Relaxed structures: Pm-3m TiRe(100) on Fm-3m TaC(100)

1 cell of TiRe(100) on 1 of TaC(100), with [001] along [011]; the film is strained by +1.7% and +1.7% in the plane and −1.9% along its normal. The learned potential PET-MAD placed the film on the substrate, for up to three pairs of terminations. DFT then relaxed up to 6 Å on each side of the interface, with the rest of the substrate held and the rest of the film rigid, and the same atoms of each slab alone.

The interface (6 C, 4 Re, 6 Ta and 4 Ti atoms), relaxed in r2SCAN+rVV10:
20
Lattice="3.1504 0 0 0 3.1504 0 0 0 38.4" pbc="T T F"
C 0.004 0.003 7.376
Ta 1.579 1.579 7.598
Ta 0 0 9.735
C 1.576 1.576 9.656
C 0 0 11.907
Ta 1.575 1.575 11.907
C 1.574 1.574 14.132
Ta 3.149 3.149 14.079
Ta 1.575 1.574 16.375
C 3.15 3.149 16.361
C 1.575 1.573 18.485
Ta 3.15 3.148 18.617
Re 1.575 1.572 20.52
Ti 3.15 3.147 22.007
Re 1.574 1.571 23.547
Ti 3.149 3.145 25.061
Re 1.575 1.571 26.593
Ti 0.001 3.15 28.089
Re 1.575 1.571 29.727
Ti 0.001 3.147 31.051

The strained slab of Pm-3m TiRe(100) alone (4 Re and 4 Ti atoms), relaxed in r2SCAN+rVV10:
8
Lattice="3.1504 0 0 0 3.1504 0 0 0 24" pbc="T T F"
Re 1.577 1.558 6.796
Ti 0.001 3.132 8.141
Re 1.576 1.557 9.652
Ti 0.001 3.132 11.187
Re 1.576 1.557 12.707
Ti 0.003 3.136 14.203
Re 1.576 1.557 15.841
Ti 0.003 3.133 17.165
